Relaxed structures from a DFT study of these cases:
- the reaction La* + Cl* + CH4(g) → La(CH3)* + HCl(g) at a top La atom (originally bonded to 8 Cl) on LaCl3(10-10)
- the reaction La(CH3)* + 2 Cl* → La vacancy + LaCl2(CH3)(g) at a top La atom (originally bonded to 8 Cl) on LaCl3(10-10)
- the reaction La* + 3 Cl* → La vacancy + LaCl3(g) at a top La atom (originally bonded to 8 Cl) on LaCl3(10-10)
- the reaction La* + 3 Cl* + CH4(g) → La vacancy + LaCl2(CH3)(g) + HCl(g) at a top La atom (originally bonded to 8 Cl) on LaCl3(10-10)
- the etch reaction LaCl3(s) + CH4(g) → LaCl2(CH3)(g) + HCl(g) of bulk LaCl3 (P63/m)
- a top La atom (originally bonded to 8 Cl) carrying 1 CH3 (the surface has 1 Cl fewer) on LaCl3(10-10)

They can include metastable forms and reference structures, such as a clean host or a free molecule. Learned potentials proposed many of the starting structures, and made any amorphous part.

A slab (1 C, 71 Cl, 3 H and 24 La atoms), relaxed in r2SCAN+rVV10 with the first 24 atoms held:
99
Lattice="14.9225 0 0 7.4612 13.1115 0 0 0 32.5" pbc="T T F"
Cl 4.605 1.092 6.001
Cl 12.065 1.092 6
Cl 4.604 5.463 6
Cl 12.065 5.463 6
Cl 12.065 9.834 6
Cl 19.526 9.833 6.001
Cl 1.692 1.092 7.381
Cl 9.152 1.092 7.381
Cl 9.153 5.463 7.381
Cl 16.614 5.463 7.381
Cl 9.153 9.833 7.381
Cl 16.614 9.833 7.381
La 3.735 3.277 7.649
La 11.196 3.277 7.649
La 11.196 7.648 7.649
La 18.657 7.647 7.649
La 11.196 12.018 7.649
La 18.657 12.018 7.649
Cl 6.613 3.278 7.957
Cl 14.074 3.277 7.956
Cl 6.613 7.648 7.957
Cl 14.074 7.648 7.956
Cl 14.074 12.018 7.957
Cl 21.535 12.018 7.956
Cl 4.496 1.09 9.484
Cl 11.959 1.093 9.485
Cl 4.497 5.466 9.483
Cl 11.96 5.461 9.486
Cl 11.96 9.831 9.484
Cl 19.421 9.834 9.485
La 7.424 1.09 9.764
La 14.891 1.091 9.77
La 7.425 5.467 9.766
La 14.892 5.463 9.77
La 7.427 9.834 9.774
La 14.89 9.832 9.77
Cl 1.939 3.276 9.968
Cl 9.391 3.279 9.97
Cl 9.395 7.649 9.97
Cl 16.859 7.65 9.968
Cl 9.397 12.016 9.971
Cl 16.857 12.018 9.968
Cl 6.27 3.279 11.376
Cl 13.761 3.275 11.383
Cl 13.754 7.646 11.388
Cl 6.287 7.651 11.392
Cl 13.745 12.012 11.383
Cl 21.21 12.023 11.392
Cl 1.185 1.086 12.473
Cl 8.618 1.089 12.459
Cl 8.618 5.465 12.469
Cl 16.114 5.468 12.468
Cl 8.627 9.83 12.48
Cl 16.1 9.836 12.472
Cl 5.513 1.081 13.877
Cl 13.003 1.119 13.895
Cl 13.009 5.442 13.87
Cl 5.521 5.471 13.889
Cl 12.987 9.825 13.886
Cl 20.449 9.839 13.896
La 7.469 3.275 14.06
La 14.984 3.278 14.079
La 7.496 7.645 14.101
La 14.963 7.649 14.09
La 7.491 12.02 14.099
La 14.956 12.015 14.083
Cl 10.425 3.272 14.282
Cl 2.975 3.279 14.375
Cl 10.413 7.622 14.366
Cl 17.89 7.666 14.384
Cl 10.42 12.001 14.383
Cl 17.878 12.054 14.377
Cl 0.862 1.093 15.904
Cl 8.291 1.124 15.886
Cl 8.314 5.397 15.918
Cl 15.785 5.466 15.9
Cl 8.312 9.823 15.913
Cl 15.775 9.847 15.904
La 3.728 1.078 16.207
La 11.173 1.216 16.199
La 11.195 5.361 16.167
La 3.729 5.478 16.213
La 11.19 9.792 16.206
La 18.65 9.883 16.211
Cl 5.761 3.273 16.47
Cl 13.272 3.29 16.508
Cl 5.778 7.649 16.483
Cl 13.238 7.627 16.461
Cl 13.235 12.012 16.471
Cl 20.691 12.048 16.474
H 9.403 2.78 17.802
C 10.395 3.253 17.762
Cl 10.332 7.574 17.841
Cl 17.779 12.096 17.846
Cl 2.86 3.278 17.855
Cl 17.793 7.678 17.857
Cl 10.33 11.993 17.855
H 11.057 2.672 18.436
H 10.233 4.17 18.359

A slab (1 C, 71 Cl, 3 H and 24 La atoms), relaxed in r2SCAN+rVV10 with the first 24 atoms held:
99
Lattice="14.9225 0 0 7.4612 13.1115 0 0 0 32.5" pbc="T T F"
Cl 4.605 1.092 6.001
Cl 12.065 1.092 6
Cl 4.604 5.463 6
Cl 12.065 5.463 6
Cl 12.065 9.834 6
Cl 19.526 9.833 6.001
Cl 1.692 1.092 7.381
Cl 9.152 1.092 7.381
Cl 9.153 5.463 7.381
Cl 16.614 5.463 7.381
Cl 9.153 9.833 7.381
Cl 16.614 9.833 7.381
La 3.735 3.277 7.649
La 11.196 3.277 7.649
La 11.196 7.648 7.649
La 18.657 7.647 7.649
La 11.196 12.018 7.649
La 18.657 12.018 7.649
Cl 6.613 3.278 7.957
Cl 14.074 3.277 7.956
Cl 6.613 7.648 7.957
Cl 14.074 7.648 7.956
Cl 14.074 12.018 7.957
Cl 21.535 12.018 7.956
Cl 4.489 1.092 9.481
Cl 11.962 1.092 9.486
Cl 4.498 5.46 9.484
Cl 11.961 5.465 9.486
Cl 11.96 9.836 9.484
Cl 19.423 9.83 9.486
La 7.422 1.092 9.756
La 14.891 1.092 9.766
La 7.432 5.453 9.781
La 14.888 5.47 9.767
La 7.427 9.825 9.766
La 14.893 9.843 9.78
Cl 1.931 3.282 9.971
Cl 9.401 3.277 9.962
Cl 9.395 7.642 9.974
Cl 16.856 7.654 9.974
Cl 9.392 12.014 9.971
Cl 16.862 12.018 9.961
Cl 6.289 3.259 11.384
Cl 13.747 3.282 11.385
Cl 6.282 7.631 11.393
Cl 13.743 7.664 11.392
Cl 13.75 12.036 11.384
Cl 21.208 12.014 11.385
Cl 8.662 1.092 12.426
Cl 1.173 1.092 12.467
Cl 8.627 5.42 12.485
Cl 16.085 5.485 12.469
Cl 8.624 9.811 12.469
Cl 16.088 9.877 12.485
Cl 5.435 1.092 13.838
Cl 13.002 1.092 13.88
Cl 5.524 5.423 13.909
Cl 12.979 5.47 13.888
Cl 20.441 9.826 13.888
Cl 12.985 9.873 13.908
La 7.489 3.149 14.108
La 14.958 3.295 14.07
La 7.486 7.601 14.083
La 14.947 7.695 14.082
La 7.496 12.001 14.07
La 14.949 12.146 14.107
Cl 10.436 3.221 14.393
Cl 2.943 3.29 14.366
Cl 10.419 7.634 14.367
Cl 17.88 7.662 14.367
Cl 10.403 12.006 14.367
Cl 17.897 12.075 14.393
C 8.175 1.093 15.841
Cl 0.827 1.093 15.886
Cl 8.317 5.406 15.902
Cl 15.761 5.488 15.887
Cl 8.3 9.808 15.888
Cl 15.777 9.89 15.901
H 8.748 0.215 16.194
La 3.68 1.093 16.199
La 11.264 1.092 16.212
H 8.748 1.972 16.195
La 3.713 5.466 16.199
La 11.185 5.464 16.195
La 11.173 9.83 16.199
La 18.646 9.832 16.196
H 7.335 1.093 16.54
Cl 5.739 3.246 16.498
Cl 13.25 3.284 16.479
Cl 5.764 7.634 16.475
Cl 13.226 7.662 16.474
Cl 20.711 12.013 16.48
Cl 13.201 12.05 16.497
Cl 2.814 3.285 17.843
Cl 10.309 7.631 17.847
Cl 17.77 7.666 17.847
Cl 10.275 12.01 17.843
Cl 10.351 3.245 17.871
Cl 17.811 12.051 17.871

A slab (1 C, 71 Cl, 3 H and 24 La atoms), relaxed in r2SCAN+rVV10 with the first 24 atoms held:
99
Lattice="14.9225 0 0 7.4612 13.1115 0 0 0 32.5" pbc="T T F"
Cl 4.605 1.092 6.001
Cl 12.065 1.092 6
Cl 4.604 5.463 6
Cl 12.065 5.463 6
Cl 12.065 9.834 6
Cl 19.526 9.833 6.001
Cl 1.692 1.092 7.381
Cl 9.152 1.092 7.381
Cl 9.153 5.463 7.381
Cl 16.614 5.463 7.381
Cl 9.153 9.833 7.381
Cl 16.614 9.833 7.381
La 3.735 3.277 7.649
La 11.196 3.277 7.649
La 11.196 7.648 7.649
La 18.657 7.647 7.649
La 11.196 12.018 7.649
La 18.657 12.018 7.649
Cl 6.613 3.278 7.957
Cl 14.074 3.277 7.956
Cl 6.613 7.648 7.957
Cl 14.074 7.648 7.956
Cl 14.074 12.018 7.957
Cl 21.535 12.018 7.956
Cl 4.489 1.092 9.48
Cl 11.962 1.092 9.487
Cl 4.498 5.46 9.484
Cl 11.961 5.466 9.486
Cl 11.96 9.836 9.484
Cl 19.423 9.83 9.487
La 7.422 1.092 9.755
La 14.89 1.092 9.766
La 7.432 5.453 9.782
La 14.888 5.47 9.767
La 7.427 9.825 9.766
La 14.893 9.843 9.781
Cl 1.931 3.282 9.971
Cl 9.401 3.277 9.962
Cl 9.395 7.642 9.974
Cl 16.856 7.654 9.973
Cl 9.392 12.014 9.971
Cl 16.862 12.019 9.961
Cl 6.289 3.259 11.384
Cl 13.748 3.282 11.385
Cl 6.283 7.631 11.392
Cl 13.744 7.665 11.392
Cl 13.749 12.037 11.383
Cl 21.208 12.014 11.385
Cl 8.661 1.092 12.427
Cl 1.174 1.092 12.467
Cl 8.627 5.419 12.485
Cl 16.086 5.486 12.469
Cl 8.624 9.81 12.469
Cl 16.088 9.876 12.485
Cl 5.433 1.093 13.838
Cl 13.003 1.092 13.881
Cl 5.524 5.423 13.909
Cl 12.98 5.469 13.888
Cl 20.441 9.826 13.888
Cl 12.985 9.873 13.909
La 7.487 3.149 14.108
La 14.959 3.295 14.07
La 7.487 7.601 14.082
La 14.947 7.695 14.082
La 7.497 12.001 14.069
La 14.948 12.146 14.107
Cl 10.438 3.22 14.393
Cl 2.943 3.291 14.366
Cl 10.42 7.634 14.367
Cl 17.881 7.662 14.368
Cl 10.404 12.006 14.367
Cl 17.898 12.076 14.395
C 8.174 1.091 15.839
Cl 0.827 1.093 15.886
Cl 8.318 5.406 15.901
Cl 15.762 5.488 15.887
Cl 8.301 9.808 15.887
Cl 15.778 9.89 15.901
H 8.742 0.211 16.194
La 3.68 1.093 16.199
La 11.268 1.092 16.214
H 8.759 1.967 16.179
La 3.712 5.467 16.199
La 11.185 5.463 16.195
La 11.174 9.83 16.2
La 18.646 9.833 16.196
H 7.34 1.106 16.545
Cl 5.739 3.248 16.498
Cl 13.251 3.285 16.481
Cl 5.764 7.634 16.476
Cl 13.226 7.661 16.474
Cl 20.713 12.012 16.481
Cl 13.202 12.052 16.498
Cl 2.814 3.285 17.843
Cl 10.31 7.631 17.846
Cl 17.769 7.667 17.847
Cl 10.276 12.01 17.844
Cl 10.35 3.243 17.87
Cl 17.812 12.051 17.872

A molecule (1 C, 2 Cl, 3 H and 1 La atoms), relaxed in r2SCAN+rVV10:
7
pbc="F F F"
La 1.218 0.619 -0.068
Cl 1.459 1.571 2.331
Cl 0.834 2.31 -1.994
C -0.639 -0.933 -0.066
H -1.598 -0.41 0.034
H -0.693 -1.509 -1
H -0.581 -1.649 0.763
